Relaxed point defects in WB (Cmcm)

Each is one defect in a periodic cell, named by the atoms that it adds and removes. Nearby atoms may have rearranged, and its site needn't be the most stable one. Unless it was free, the lattice is the bulk crystal's, which may come from another functional.

Ti in place of one W atom (B36TiW35), relaxed in r2SCAN:
72
Lattice="-9.4835 0 0 -3.1612 8.4557 3.0962 3.1612 0 -9.2886" pbc="T T T"
Ti -6.322 1.247 -8.514
W -3.155 1.212 -8.511
W -0.006 1.211 -8.517
B -4.748 0.529 -6.977
B -1.579 0.517 -6.963
B 1.589 0.531 -6.977
W -4.748 2.997 -6.969
W -1.58 3.003 -6.96
W 1.585 2.999 -6.969
B -6.322 4.743 -6.966
B -3.159 4.744 -6.968
B 0.001 4.746 -6.969
W -6.322 1.22 -5.398
W -3.163 1.222 -5.42
W 0.002 1.222 -5.415
B -6.324 3.708 -5.423
B -3.165 3.709 -5.423
B 0.002 3.711 -5.422
W -7.905 5.461 -5.419
W -4.742 5.454 -5.419
W -1.577 5.458 -5.422
B -4.743 7.925 -5.419
B -7.907 7.966 -5.418
B -1.578 7.965 -5.418
B -7.902 0.511 -3.871
B -4.737 0.518 -3.87
B -1.582 0.518 -3.872
W -7.904 3.005 -3.872
W -4.74 3.009 -3.871
W -1.583 3.01 -3.872
B -6.322 4.746 -3.87
B -3.159 4.75 -3.872
B 0.001 4.75 -3.873
W -9.484 7.245 -3.879
W -6.321 7.226 -3.864
W -3.162 7.229 -3.864
W -6.323 1.224 -2.33
W -3.159 1.225 -2.324
W 0 1.222 -2.345
B -9.486 3.705 -2.317
B -6.327 3.702 -2.317
B -3.157 3.703 -2.317
W -7.904 5.45 -2.325
W -4.742 5.449 -2.32
W -1.579 5.452 -2.321
B -7.907 7.94 -2.325
B -4.742 7.936 -2.322
B -1.58 7.937 -2.326
B -7.909 0.531 -0.766
B -4.743 0.518 -0.779
B -1.571 0.53 -0.766
W -7.909 2.996 -0.766
W -4.742 3 -0.775
W -1.574 2.997 -0.767
B -9.482 4.742 -0.775
B -6.321 4.742 -0.772
B -3.161 4.742 -0.774
W -9.483 7.228 -0.765
W -6.323 7.233 -0.773
W -3.161 7.229 -0.778
B -9.485 3.703 0.776
B -6.324 3.697 0.775
B -3.161 3.699 0.776
W -11.069 5.446 0.77
W -7.897 5.447 0.772
W -4.741 5.445 0.772
B -11.067 7.939 0.78
B -7.904 7.935 0.775
B -4.741 7.94 0.779
W -9.484 7.229 2.317
W -6.325 7.229 2.317
W -3.161 7.248 2.333

One W vacancy (B36W35), relaxed in r2SCAN:
71
Lattice="-9.4835 0 0 -3.1612 8.4557 3.0962 3.1612 0 -9.2886" pbc="T T T"
W -3.161 1.206 -8.51
W 0.006 1.204 -8.513
B -1.575 0.503 -6.96
B -4.785 0.563 -7.005
B 1.632 0.562 -7.002
W -4.751 2.99 -6.982
W -1.575 3.008 -6.96
W 1.592 2.993 -6.978
B -6.317 4.728 -6.971
B -3.165 4.737 -6.969
B 0.011 4.75 -6.967
W -6.32 1.227 -5.405
W -3.16 1.216 -5.423
W 0.005 1.211 -5.412
B -6.322 3.699 -5.425
B -3.175 3.699 -5.435
B 0.022 3.713 -5.435
W -7.895 5.478 -5.421
W -4.74 5.451 -5.412
W -1.578 5.466 -5.427
B -4.74 7.913 -5.417
B -7.954 8.041 -5.417
B -1.523 8.042 -5.416
B -7.898 0.506 -3.871
B -4.73 0.518 -3.87
B -1.584 0.517 -3.869
W -7.901 3.013 -3.872
W -4.738 3.008 -3.869
W -1.576 3.014 -3.87
B -6.32 4.745 -3.869
B -3.157 4.74 -3.873
B 0.005 4.758 -3.878
W -6.329 7.222 -3.855
W -3.146 7.222 -3.855
W -9.476 7.27 -3.896
W -6.322 1.213 -2.33
W -3.156 1.217 -2.319
W 0.004 1.224 -2.335
B -9.481 3.702 -2.315
B -6.339 3.695 -2.301
B -3.139 3.692 -2.304
W -7.906 5.45 -2.319
W -4.737 5.447 -2.324
W -1.577 5.45 -2.323
B -7.906 7.949 -2.334
B -4.736 7.928 -2.321
B -1.572 7.944 -2.336
B -4.738 0.508 -0.777
W -7.912 2.99 -0.755
W -4.738 3.005 -0.775
W -1.563 2.991 -0.758
B -9.482 4.73 -0.762
B -6.324 4.738 -0.767
B -3.149 4.737 -0.77
W -9.48 7.225 -0.775
W -6.317 7.232 -0.773
W -3.158 7.225 -0.768
B -7.944 0.563 -0.736
B -1.529 0.56 -0.735
B -9.482 3.682 0.777
B -6.325 3.693 0.775
B -3.152 3.698 0.777
W -11.065 5.449 0.776
W -4.737 5.449 0.774
W -7.899 5.454 0.784
B -11.063 7.945 0.791
B -7.902 7.93 0.777
B -4.734 7.948 0.792
W -9.489 7.225 2.311
W -6.308 7.227 2.31
W -3.159 7.274 2.351

One B vacancy (B35W36), relaxed in r2SCAN:
71
Lattice="-9.4835 0 0 -3.1612 8.4557 3.0962 3.1612 0 -9.2886" pbc="T T T"
W -6.323 1.224 -8.517
W -3.173 1.226 -8.517
W 0.013 1.227 -8.517
B -4.742 0.515 -6.967
B -1.579 0.527 -6.971
B 1.582 0.515 -6.969
W -4.766 3.004 -6.983
W -1.58 3.009 -6.978
W 1.606 3.003 -6.984
B -6.321 4.73 -7
B -3.168 4.746 -6.973
B 0.009 4.744 -6.972
W -6.323 1.228 -5.427
W -3.168 1.234 -5.428
W 0.008 1.232 -5.43
B -6.325 3.706 -5.435
B -3.17 3.698 -5.427
B 0.008 3.697 -5.43
W -7.897 5.449 -5.427
W -4.747 5.449 -5.423
W -1.581 5.449 -5.422
B -7.901 7.929 -5.417
B -4.741 7.944 -5.416
B -1.586 7.927 -5.421
B -7.902 0.526 -3.871
B -4.74 0.533 -3.866
B -1.579 0.53 -3.875
W -7.903 3.002 -3.865
W -4.748 3.007 -3.862
W -1.574 3.007 -3.873
B -6.324 4.742 -3.868
B -3.16 4.742 -3.871
B 0.005 4.74 -3.875
W -9.484 7.231 -3.868
W -6.319 7.234 -3.866
W -3.164 7.234 -3.869
W -6.33 1.23 -2.312
W -3.153 1.234 -2.314
W 0.001 1.227 -2.315
B -9.484 3.707 -2.302
B -6.332 3.702 -2.307
B -3.155 3.699 -2.311
W -1.576 5.45 -2.318
W -7.908 5.452 -2.317
W -4.742 5.455 -2.32
B -7.902 7.941 -2.319
B -4.743 7.944 -2.32
B -1.583 7.938 -2.322
B -7.903 0.513 -0.773
B -4.739 0.526 -0.771
B -1.579 0.512 -0.777
W -7.929 3.005 -0.754
W -4.743 3.01 -0.761
W -1.557 3.004 -0.758
B -6.329 4.748 -0.77
B -3.152 4.746 -0.77
W -9.483 7.233 -0.776
W -6.325 7.236 -0.77
W -3.159 7.235 -0.773
B -9.483 4.733 -0.745
B -6.358 3.709 0.775
B -3.128 3.709 0.774
W -11.04 5.447 0.772
W -7.926 5.449 0.771
W -4.741 5.448 0.772
B -11.061 7.941 0.774
B -7.908 7.949 0.777
B -4.744 7.938 0.772
W -9.48 7.228 2.328
W -6.329 7.23 2.32
W -3.16 7.226 2.319
